Relaxed structures: P3221 SiO2(10-10) on R-3m AgScO2(0001)

2 cells of SiO2(10-10) on 6 of AgScO2(0001), with [0001] along [1-100]; the film is strained by +2.9% and −1.5% in the plane and −0.6% along its normal. The learned potential PET-MAD placed the film on the substrate, for up to three pairs of terminations. DFT then relaxed up to 6 Å on each side of the interface, with the rest of the substrate held and the rest of the film rigid, and the same atoms of each slab alone.

The interface (18 Ag, 96 O, 18 Sc and 30 Si atoms), relaxed in r2SCAN+rVV10:
162
Lattice="-4.7991 -2.7708 0 4.7991 -8.3122 0 0 0 53.76" pbc="T T F"
Ag 0.099 -9.171 7.248
Ag -1.501 -6.401 7.248
Ag -3.1 -3.63 7.248
O 0.014 -11.069 8.642
O -1.586 -8.298 8.642
O -3.185 -5.528 8.642
O 1.587 -8.313 8.722
O -0.013 -5.542 8.722
O -1.613 -2.772 8.722
Sc 3.18 -7.393 9.655
Sc 1.581 -4.622 9.655
Sc -0.019 -1.852 9.655
Sc 1.617 -10.142 9.778
Sc 0.018 -7.371 9.778
Sc -1.582 -4.601 9.778
O -0.027 -9.247 10.743
O 3.223 -9.218 10.733
O -1.627 -6.477 10.743
O 1.623 -6.447 10.733
O -3.227 -3.706 10.743
O 0.023 -3.676 10.733
Ag 0 -9.236 12.796
Ag -1.6 -6.465 12.796
Ag 1.6 -6.465 12.796
Ag -3.199 -3.694 12.796
Ag 0 -3.694 12.796
Ag -1.6 -0.924 12.796
O 0 -9.236 14.862
O -1.6 -6.465 14.862
O 1.6 -6.465 14.862
O -3.199 -3.694 14.862
O 0 -3.694 14.862
O -1.6 -0.924 14.862
Sc 1.6 -8.312 15.891
Sc 0 -5.542 15.891
Sc 3.199 -5.542 15.891
Sc -1.6 -2.771 15.891
Sc 1.6 -2.771 15.891
Sc 0 0 15.891
O 0 -7.389 16.92
O 3.199 -7.389 16.92
O -1.6 -4.618 16.92
O 1.6 -4.618 16.92
O -3.199 -1.847 16.92
O 0 -1.847 16.92
Ag 0 -7.389 18.986
Ag 3.199 -7.389 18.986
Ag -1.6 -4.618 18.986
Ag 1.6 -4.618 18.986
Ag -3.199 -1.847 18.986
Ag 0 -1.847 18.986
O 0.053 -7.343 21.039
O -3.123 -1.833 21.026
O 3.178 -7.39 21.058
O 1.562 -4.661 21.088
O -1.51 -4.595 21.052
O -0.045 -1.918 21.062
Sc -3.231 -3.726 21.921
Sc 0.027 -9.228 21.986
Sc -1.611 -6.47 22.004
Sc 3.22 -9.178 22.142
Sc 1.644 -6.487 22.191
Sc 0.077 -3.699 22.16
O -3.144 -5.489 23.03
O -4.74 -2.758 22.995
O 1.589 -8.351 23.118
O -1.533 -8.281 23.071
O -1.604 -2.789 23.186
O -0.06 -5.673 23.296
Ag -0.327 -7.353 24.658
Ag -1.882 -4.117 24.679
Ag -3.417 -1.989 24.671
O -0.245 -9.199 25.711
O -2.245 -5.614 25.941
O 3.3 -8.853 26.049
O 0.676 -4.762 26.264
Si -1.549 -2.116 26.427
Si 0.688 -6.336 26.537
Si 3.654 -7.36 26.646
Si 1.311 -3.347 26.782
O -0.02 -2.413 26.838
O 2.184 -6.742 26.937
O -2.581 -2.594 27.584
O -0.322 -6.881 27.662
O -0.37 -10.352 28.063
O 1.891 -3.517 28.302
Si -3.698 -2.194 28.712
Si -1.364 -6.37 28.791
O 1.65 -9.113 29.321
O -0.782 -4.955 29.32
O -1.367 -7.494 29.946
O -3.827 -3.33 29.862
O 1.777 -6.752 30.463
O -0.625 -2.598 30.472
Si 1.951 -8.338 30.701
Si -0.447 -4.184 30.699
Si 2.359 -5.335 30.983
Si -0.04 -1.179 30.983
O 3.475 -8.543 31.216
O 1.076 -4.387 31.216
O 0.898 -8.919 31.785
O -1.502 -4.763 31.785
O -1.621 -8.242 32.367
O -4.021 -4.086 32.367
Si -0.12 -8.436 32.94
Si -2.52 -4.28 32.94
O 0.465 -7.04 33.516
O -1.934 -2.884 33.516
O -0.214 -9.561 34.093
O -2.613 -5.404 34.093
O 2.977 -8.832 34.666
O 0.577 -4.676 34.666
Si 0.754 -6.262 34.899
Si -1.645 -2.106 34.899
Si 3.559 -7.413 35.18
Si 1.159 -3.257 35.18
O 2.276 -6.465 35.413
O -0.124 -2.309 35.413
O -0.302 -6.841 35.981
O -2.702 -2.685 35.981
O -0.422 -10.32 36.563
O -2.821 -6.164 36.563
Si -1.32 -6.358 37.136
Si -3.72 -2.202 37.136
O 1.665 -9.119 37.712
O -0.735 -4.963 37.712
O -1.414 -7.482 38.289
O -3.813 -3.326 38.289
O 1.777 -6.754 38.862
O -0.623 -2.598 38.862
Si 1.954 -8.34 39.095
Si -0.446 -4.184 39.095
Si 2.359 -5.335 39.376
Si -0.04 -1.179 39.376
O 3.475 -8.543 39.609
O 1.076 -4.387 39.609
O 0.898 -8.919 40.177
O -1.502 -4.763 40.177
O -1.622 -8.251 40.76
O -4.021 -4.095 40.76
Si -0.121 -8.438 41.331
Si -2.521 -4.282 41.331
O 0.447 -7.048 41.926
O -1.953 -2.892 41.926
O -0.193 -9.546 42.503
O -2.593 -5.389 42.503
O 2.999 -8.826 42.983
O 0.599 -4.67 42.983
Si 0.768 -6.244 43.282
Si -1.632 -2.088 43.282
Si 3.56 -7.427 43.555
Si 1.16 -3.271 43.555
O 2.277 -6.487 43.794
O -0.123 -2.331 43.794
O -0.311 -6.698 44.412
O -2.711 -2.542 44.412
O 4.38 -7.627 44.936
O 1.981 -3.471 44.936
Si 1.084 -10.073 45.408
Si -1.316 -5.917 45.408
O 1.475 -9.118 46.508
O -0.924 -4.962 46.508

The strained slab of P3221 SiO2(10-10) alone (60 O and 30 Si atoms), relaxed in r2SCAN+rVV10:
90
Lattice="-4.7991 -2.7708 0 4.7991 -8.3122 0 0 0 34.56" pbc="T T F"
O -2.368 -6.501 6.77
O -0.012 -8.698 7.484
O 0.597 -5.607 7.562
O -0.643 -0.578 7.61
Si 1.41 -4.154 7.828
Si 0.676 -7.163 8.027
O 2.329 -7.306 8.115
Si 3.943 -7.23 8.104
O 0.019 -3.135 8.084
Si -1.014 -2.001 8.233
O -2.384 -2.37 8.982
O 2.088 -3.958 9.388
O -0.004 -7.143 9.475
O -0.214 -10.215 9.581
Si -1.309 -6.522 10.179
Si -3.547 -2.162 10.198
O -0.899 -5.022 10.748
O 1.806 -9.123 10.823
O -3.799 -3.352 11.287
O -1.373 -7.488 11.468
O 1.77 -6.77 11.945
O -0.587 -2.635 11.89
Si -0.454 -4.253 12.119
Si 1.965 -8.334 12.204
Si 2.365 -5.36 12.448
Si -0.034 -1.204 12.448
O 3.481 -8.568 12.681
O 1.082 -4.412 12.681
O 0.904 -8.944 13.249
O -1.496 -4.788 13.249
O -1.615 -8.267 13.831
O -4.015 -4.111 13.831
Si -0.114 -8.461 14.405
Si -2.514 -4.305 14.405
O 0.471 -7.066 14.98
O -1.929 -2.909 14.98
O -0.208 -9.586 15.558
O -2.607 -5.429 15.558
O 2.983 -8.857 16.13
O 0.583 -4.701 16.13
Si 0.76 -6.287 16.363
Si -1.639 -2.131 16.363
Si 3.565 -7.438 16.644
Si 1.165 -3.282 16.644
O 2.282 -6.49 16.877
O -0.118 -2.334 16.877
O -0.296 -6.866 17.446
O -2.696 -2.71 17.446
O -0.416 -10.345 18.027
O -2.815 -6.189 18.027
Si -1.314 -6.383 18.601
Si -3.714 -2.227 18.601
O 1.671 -9.144 19.177
O -0.729 -4.987 19.177
O -1.408 -7.508 19.754
O -3.807 -3.351 19.754
O 1.783 -6.779 20.326
O -0.617 -2.623 20.326
Si 1.96 -8.365 20.56
Si -0.44 -4.208 20.56
Si 2.365 -5.36 20.84
Si -0.034 -1.204 20.84
O 3.481 -8.568 21.073
O 1.082 -4.412 21.073
O 0.904 -8.944 21.642
O -1.496 -4.788 21.642
O -1.616 -8.276 22.224
O -4.016 -4.12 22.224
Si -0.115 -8.463 22.796
Si -2.515 -4.307 22.796
O 0.453 -7.073 23.391
O -1.947 -2.917 23.391
O -0.187 -9.57 23.967
O -2.587 -5.414 23.967
O 3.005 -8.851 24.448
O 0.605 -4.695 24.448
Si 0.774 -6.269 24.747
Si -1.626 -2.113 24.747
Si 3.566 -7.452 25.02
Si 1.166 -3.296 25.02
O 2.283 -6.512 25.259
O -0.117 -2.356 25.259
O -0.305 -6.723 25.876
O -2.705 -2.567 25.876
O 4.386 -7.652 26.4
O 1.986 -3.496 26.4
Si 1.09 -10.098 26.873
Si -1.31 -5.942 26.873
O 1.481 -9.143 27.972
O -0.918 -4.987 27.972

The interface (18 Ag, 96 O, 18 Sc and 30 Si atoms), relaxed in r2SCAN+rVV10:
162
Lattice="-4.7991 -2.7708 0 4.7991 -8.3122 0 0 0 53.76" pbc="T T F"
Ag 0.099 -9.171 7.31
Ag -1.501 -6.401 7.31
Ag -3.1 -3.63 7.31
O 0.014 -11.069 8.704
O -1.586 -8.298 8.704
O -3.185 -5.528 8.704
O 1.587 -8.313 8.784
O -0.013 -5.542 8.784
O -1.613 -2.772 8.784
Sc 3.18 -7.393 9.716
Sc 1.581 -4.622 9.716
Sc -0.019 -1.852 9.716
Sc 1.617 -10.142 9.84
Sc 0.018 -7.371 9.84
Sc -1.582 -4.601 9.84
O -0.027 -9.247 10.805
O 3.223 -9.218 10.795
O -1.627 -6.477 10.805
O 1.623 -6.447 10.795
O -3.227 -3.706 10.805
O 0.023 -3.676 10.795
Ag 0 -9.236 12.857
Ag -1.6 -6.465 12.857
Ag 1.6 -6.465 12.857
Ag -3.199 -3.694 12.857
Ag 0 -3.694 12.857
Ag -1.6 -0.924 12.857
O 0 -9.236 14.924
O -1.6 -6.465 14.924
O 1.6 -6.465 14.924
O -3.199 -3.694 14.924
O 0 -3.694 14.924
O -1.6 -0.924 14.924
Sc 1.6 -8.312 15.953
Sc 0 -5.542 15.953
Sc 3.199 -5.542 15.953
Sc -1.6 -2.771 15.953
Sc 1.6 -2.771 15.953
Sc 0 0 15.953
O 0 -7.389 16.982
O 3.199 -7.389 16.982
O -1.6 -4.618 16.982
O 1.6 -4.618 16.982
O -3.199 -1.847 16.982
O 0 -1.847 16.982
Ag 0 -7.389 19.048
Ag 3.199 -7.389 19.048
Ag -1.6 -4.618 19.048
Ag 1.6 -4.618 19.048
Ag -3.199 -1.847 19.048
Ag 0 -1.847 19.048
O 1.552 -10.179 21.131
O 0.001 -7.405 21.14
O 3.228 -7.349 21.102
O -1.645 -4.625 21.13
O 1.656 -4.591 21.101
O 0.053 -1.813 21.098
Sc 3.186 -9.23 21.962
Sc 0.004 -3.722 22.03
Sc 1.593 -6.422 22.116
Sc -0.001 -9.206 22.221
Sc -3.191 -3.691 22.236
Sc -1.556 -6.457 22.252
O 0.042 -5.489 23.129
O -1.55 -2.729 23.107
O 1.659 -8.308 23.18
O 4.717 -8.347 23.231
O 3.18 -5.566 23.218
O 1.561 -2.784 23.218
Ag -0.395 -1.884 24.643
Ag 3.052 -7.553 24.668
Ag 1.361 -4.292 24.844
O 2.333 -5.6 26.314
Si 1.956 -7.048 26.74
O 0.1 -1.397 26.663
Si -0.363 -2.897 26.81
O 0.443 -7.481 27.074
O -1.899 -3.32 27.101
O 2.988 -7.852 27.686
O 0.601 -3.801 27.748
O 0.825 -10.398 28.319
O -1.594 -6.267 28.301
Si -0.338 -7.247 28.485
Si -2.736 -3.103 28.476
Si 4.101 -7.432 28.803
Si 1.7 -3.284 28.835
O -0.874 -8.628 29.12
O -3.272 -4.481 29.131
O 0.77 -6.578 29.473
O -1.637 -2.455 29.495
O 3.779 -8.268 30.143
O 1.407 -4.097 30.196
Si 0.832 -5.522 30.697
Si -1.57 -1.376 30.689
O 1.724 -9.527 31.267
O -0.676 -5.377 31.265
O 1.845 -6.039 31.841
O -0.555 -1.883 31.841
O -0.381 -8.438 32.414
O -2.78 -4.282 32.414
Si 0.903 -9.384 32.647
Si -1.496 -5.228 32.647
Si 2.897 -5.462 32.928
Si 0.498 -1.305 32.928
O 0.319 -10.803 33.161
O -2.081 -6.647 33.161
O 1.933 -8.759 33.729
O -0.466 -4.603 33.729
O 2.606 -6.239 34.311
O 0.207 -2.082 34.311
Si 2.024 -7.636 34.885
Si -0.375 -3.479 34.885
O 0.523 -7.445 35.46
O -1.877 -3.289 35.46
O 3.045 -8.117 36.038
O 0.645 -3.961 36.038
O 0.819 -10.516 36.61
O -1.581 -6.36 36.61
Si -0.296 -7.306 36.843
Si -2.696 -3.15 36.843
Si 4.097 -7.54 37.124
Si 1.698 -3.384 37.124
O -0.881 -8.725 37.357
O -3.28 -4.569 37.357
O 0.734 -6.681 37.925
O -1.666 -2.524 37.925
O 3.806 -8.317 38.507
O 1.407 -4.16 38.507
Si 0.824 -5.558 39.081
Si -1.575 -1.401 39.081
O 1.723 -9.523 39.656
O -0.677 -5.367 39.656
O 1.845 -6.039 40.234
O -0.555 -1.883 40.234
O -0.381 -8.438 40.806
O -2.78 -4.282 40.806
Si 0.903 -9.384 41.039
Si -1.496 -5.228 41.039
Si 2.892 -5.464 41.32
Si 0.492 -1.308 41.32
O 0.328 -10.803 41.572
O -2.072 -6.646 41.572
O 1.956 -8.769 42.115
O -0.443 -4.613 42.115
O 2.542 -6.241 42.689
O 0.143 -2.084 42.689
Si 2.006 -7.644 43.279
Si -0.394 -3.488 43.279
O 0.555 -7.653 43.946
O -1.845 -3.497 43.946
O 3.121 -8.047 44.408
O 0.722 -3.891 44.408
O -1.646 -7.288 45.153
O -4.046 -3.132 45.153
Si 4.375 -7.676 45.272
Si 1.975 -3.519 45.272
Si -0.015 -7.473 45.503
Si -2.415 -3.317 45.503
O -0.177 -9.093 46.01
O -2.576 -4.937 46.01
O 0.711 -6.441 46.363
O -1.689 -2.285 46.363

The strained slab of P3221 SiO2(10-10) alone (60 O and 30 Si atoms), relaxed in r2SCAN+rVV10:
90
Lattice="-4.7991 -2.7708 0 4.7991 -8.3122 0 0 0 34.56" pbc="T T F"
O 2.494 -6.176 7.147
O 0.108 -1.576 7.693
Si 2.04 -7.175 8.182
Si -0.348 -2.845 8.375
O 0.525 -7.495 8.62
O -1.858 -3.328 8.63
O 2.999 -7.978 9.203
O 0.644 -3.83 9.188
O 0.824 -10.486 9.799
O -1.558 -6.342 9.787
Si -0.287 -7.302 10.003
Si -2.713 -3.143 9.996
Si 4.105 -7.502 10.289
Si 1.735 -3.347 10.3
O -0.869 -8.694 10.573
O -3.253 -4.543 10.591
O -1.648 -2.489 11.049
O 0.759 -6.651 11.063
O 3.802 -8.301 11.657
O 1.411 -4.146 11.66
Si 0.833 -5.542 12.233
Si -1.569 -1.387 12.23
O 1.73 -9.517 12.812
O -0.669 -5.356 12.81
O 1.853 -6.018 13.388
O -0.546 -1.862 13.388
O -0.373 -8.417 13.961
O -2.772 -4.261 13.961
Si 0.912 -9.363 14.194
Si -1.488 -5.207 14.194
Si 2.906 -5.441 14.475
Si 0.506 -1.284 14.475
O 0.327 -10.782 14.708
O -2.072 -6.626 14.708
O 1.942 -8.738 15.276
O -0.458 -4.582 15.276
O 2.615 -6.218 15.858
O 0.215 -2.061 15.858
Si 2.032 -7.615 16.432
Si -0.367 -3.458 16.432
O 0.531 -7.424 17.007
O -1.868 -3.268 17.007
O 3.053 -8.096 17.585
O 0.653 -3.94 17.585
O 0.827 -10.495 18.157
O -1.572 -6.339 18.157
Si -0.288 -7.285 18.39
Si -2.688 -3.129 18.39
Si 4.106 -7.519 18.671
Si 1.706 -3.362 18.671
O -0.873 -8.704 18.904
O -3.272 -4.548 18.904
O 0.742 -6.66 19.473
O -1.658 -2.503 19.473
O 3.815 -8.296 20.054
O 1.415 -4.139 20.054
Si 0.833 -5.537 20.628
Si -1.567 -1.38 20.628
O 1.731 -9.502 21.203
O -0.669 -5.346 21.203
O 1.853 -6.018 21.781
O -0.546 -1.862 21.781
O -0.373 -8.417 22.353
O -2.772 -4.261 22.353
Si 0.912 -9.363 22.587
Si -1.488 -5.207 22.587
Si 2.9 -5.443 22.867
Si 0.5 -1.287 22.867
O 0.336 -10.781 23.119
O -2.064 -6.625 23.119
O 1.965 -8.748 23.662
O -0.435 -4.592 23.662
O 2.551 -6.22 24.236
O 0.151 -2.063 24.236
Si 2.014 -7.623 24.826
Si -0.385 -3.467 24.826
O 0.563 -7.632 25.494
O -1.837 -3.476 25.494
O 3.13 -8.026 25.955
O 0.73 -3.87 25.955
O -1.638 -7.267 26.7
O -4.037 -3.111 26.7
Si 4.383 -7.654 26.819
Si 1.983 -3.498 26.819
Si -0.007 -7.452 27.05
Si -2.407 -3.296 27.05
O -0.168 -9.072 27.557
O -2.568 -4.916 27.557
O 0.719 -6.42 27.91
O -1.681 -2.264 27.91
